Relaxed structures: LaRuBN

In LaRuBN, every Ru atom was replaced by Ti, Rh or Pt. Each began in the structure of LaRuBN, and the atoms and the lattice relaxed within its symmetry.

LaRuBN (P4/nmm), relaxed in PBEsol (our DFT code):
{"group": "P4/nmm", "origin": 2, "cell": {"a": 3.741, "c": 7.811}, "sites": [["B", "2c", 0.25, 0.25, 0.1599], ["La", "2c", 0.25, 0.25, 0.6694], ["N", "2c", 0.25, 0.25, 0.3483], ["Ru", "2a", 0.25, 0.75, 0]]}

LaRuBN (P4/nmm), relaxed in optPBE-vdW (VASP):
{"group": "P4/nmm", "origin": 2, "cell": {"a": 3.8, "c": 7.889}, "sites": [["B", "2c", 0.25, 0.25, 0.1604], ["La", "2c", 0.25, 0.25, 0.6701], ["N", "2c", 0.25, 0.25, 0.3474], ["Ru", "2a", 0.25, 0.75, 0]]}

LaRuBN (P4/nmm), relaxed in LDA (VASP):
{"group": "P4/nmm", "origin": 2, "cell": {"a": 3.721, "c": 7.757}, "sites": [["B", "2c", 0.25, 0.25, 0.1598], ["La", "2c", 0.25, 0.25, 0.6691], ["N", "2c", 0.25, 0.25, 0.3483], ["Ru", "2a", 0.25, 0.75, 0]]}

LaRuBN (P4/nmm), relaxed in r2SCAN+rVV10 (our DFT code):
{"group": "P4/nmm", "origin": 2, "cell": {"a": 3.763, "c": 7.846}, "sites": [["B", "2c", 0.25, 0.25, 0.1593], ["La", "2c", 0.25, 0.25, 0.6699], ["N", "2c", 0.25, 0.25, 0.3471], ["Ru", "2a", 0.25, 0.75, 0]]}

LaTiBN (P4/nmm), spin-polarized, relaxed in PBEsol (our DFT code):
{"group": "P4/nmm", "origin": 2, "cell": {"a": 3.722, "c": 8.531}, "sites": [["B", "2c", 0.25, 0.25, 0.193], ["La", "2c", 0.25, 0.25, 0.6571], ["N", "2c", 0.25, 0.25, 0.3604], ["Ti", "2a", 0.25, 0.75, 0]]}

LaTiBN (P4/nmm), spin-polarized, relaxed in optPBE-vdW (VASP):
{"group": "P4/nmm", "origin": 2, "cell": {"a": 3.781, "c": 8.63}, "sites": [["B", "2c", 0.25, 0.25, 0.1936], ["La", "2c", 0.25, 0.25, 0.6576], ["N", "2c", 0.25, 0.25, 0.3596], ["Ti", "2a", 0.25, 0.75, 0]]}

LaTiBN (P4/nmm), spin-polarized, relaxed in LDA (VASP) (doubtful):
{"group": "P4/nmm", "origin": 2, "cell": {"a": 3.684, "c": 8.477}, "sites": [["B", "2c", 0.25, 0.25, 0.1925], ["La", "2c", 0.25, 0.25, 0.6564], ["N", "2c", 0.25, 0.25, 0.36], ["Ti", "2a", 0.25, 0.75, 0]]}

LaTiBN (P4/nmm), spin-polarized, relaxed in r2SCAN+rVV10 (our DFT code):
{"group": "P4/nmm", "origin": 2, "cell": {"a": 3.758, "c": 8.632}, "sites": [["B", "2c", 0.25, 0.25, 0.1947], ["La", "2c", 0.25, 0.25, 0.6573], ["N", "2c", 0.25, 0.25, 0.3595], ["Ti", "2a", 0.25, 0.75, 0]]}

LaRhBN (P4/nmm), relaxed in optPBE-vdW (VASP):
{"group": "P4/nmm", "origin": 2, "cell": {"a": 3.902, "c": 7.522}, "sites": [["B", "2c", 0.25, 0.25, 0.1458], ["La", "2c", 0.25, 0.25, 0.6737], ["N", "2c", 0.25, 0.25, 0.3409], ["Rh", "2a", 0.25, 0.75, 0]]}

LaRhBN (P4/nmm), relaxed in LDA (VASP):
{"group": "P4/nmm", "origin": 2, "cell": {"a": 3.812, "c": 7.416}, "sites": [["B", "2c", 0.25, 0.25, 0.145], ["La", "2c", 0.25, 0.25, 0.6725], ["N", "2c", 0.25, 0.25, 0.3417], ["Rh", "2a", 0.25, 0.75, 0]]}

LaRhBN (P4/nmm), relaxed in r2SCAN+rVV10 (our DFT code):
{"group": "P4/nmm", "origin": 2, "cell": {"a": 3.867, "c": 7.461}, "sites": [["B", "2c", 0.25, 0.25, 0.144], ["La", "2c", 0.25, 0.25, 0.674], ["N", "2c", 0.25, 0.25, 0.3404], ["Rh", "2a", 0.25, 0.75, 0]]}

LaPtBN (P4/nmm), relaxed in optPBE-vdW (VASP):
{"group": "P4/nmm", "origin": 2, "cell": {"a": 3.87, "c": 7.887}, "sites": [["B", "2c", 0.25, 0.25, 0.1642], ["La", "2c", 0.25, 0.25, 0.6658], ["N", "2c", 0.25, 0.25, 0.3468], ["Pt", "2a", 0.25, 0.75, 0]]}

LaPtBN (P4/nmm), relaxed in LDA (VASP):
{"group": "P4/nmm", "origin": 2, "cell": {"a": 3.787, "c": 7.762}, "sites": [["B", "2c", 0.25, 0.25, 0.1623], ["La", "2c", 0.25, 0.25, 0.6644], ["N", "2c", 0.25, 0.25, 0.3468], ["Pt", "2a", 0.25, 0.75, 0]]}

LaPtBN (P4/nmm), relaxed in r2SCAN+rVV10 (our DFT code):
{"group": "P4/nmm", "origin": 2, "cell": {"a": 3.824, "c": 7.848}, "sites": [["B", "2c", 0.25, 0.25, 0.1628], ["La", "2c", 0.25, 0.25, 0.666], ["N", "2c", 0.25, 0.25, 0.3462], ["Pt", "2a", 0.25, 0.75, 0]]}

LaTiBN (P4/nmm), held on the lattice of LaRuBN, relaxed in r2SCAN (our DFT code):
{"group": "P4/nmm", "origin": 2, "cell": {"a": 3.775, "c": 7.861}, "sites": [["B", "2c", 0.25, 0.25, 0.1819], ["La", "2c", 0.25, 0.25, 0.6611], ["N", "2c", 0.25, 0.25, 0.3609], ["Ti", "2a", 0.25, 0.75, 0]]}

LaTiBN (P4/nmm), held on the lattice of LaRuBN, relaxed in PBEsol (our DFT code):
{"group": "P4/nmm", "origin": 2, "cell": {"a": 3.741, "c": 7.811}, "sites": [["B", "2c", 0.25, 0.25, 0.183], ["La", "2c", 0.25, 0.25, 0.662], ["N", "2c", 0.25, 0.25, 0.3636], ["Ti", "2a", 0.25, 0.75, 0]]}

LaTiBN (P4/nmm), held on the lattice of LaRuBN, relaxed in optPBE-vdW (VASP):
{"group": "P4/nmm", "origin": 2, "cell": {"a": 3.8, "c": 7.889}, "sites": [["B", "2c", 0.25, 0.25, 0.1827], ["La", "2c", 0.25, 0.25, 0.6617], ["N", "2c", 0.25, 0.25, 0.3619], ["Ti", "2a", 0.25, 0.75, 0]]}

LaTiBN (P4/nmm), held on the lattice of LaRuBN, relaxed in LDA (VASP):
{"group": "P4/nmm", "origin": 2, "cell": {"a": 3.721, "c": 7.756}, "sites": [["B", "2c", 0.25, 0.25, 0.1827], ["La", "2c", 0.25, 0.25, 0.6625], ["N", "2c", 0.25, 0.25, 0.3635], ["Ti", "2a", 0.25, 0.75, 0]]}

LaTiBN (P4/nmm), held on the lattice of LaRuBN, relaxed in r2SCAN+rVV10 (our DFT code):
{"group": "P4/nmm", "origin": 2, "cell": {"a": 3.763, "c": 7.846}, "sites": [["B", "2c", 0.25, 0.25, 0.1818], ["La", "2c", 0.25, 0.25, 0.6612], ["N", "2c", 0.25, 0.25, 0.3612], ["Ti", "2a", 0.25, 0.75, 0]]}
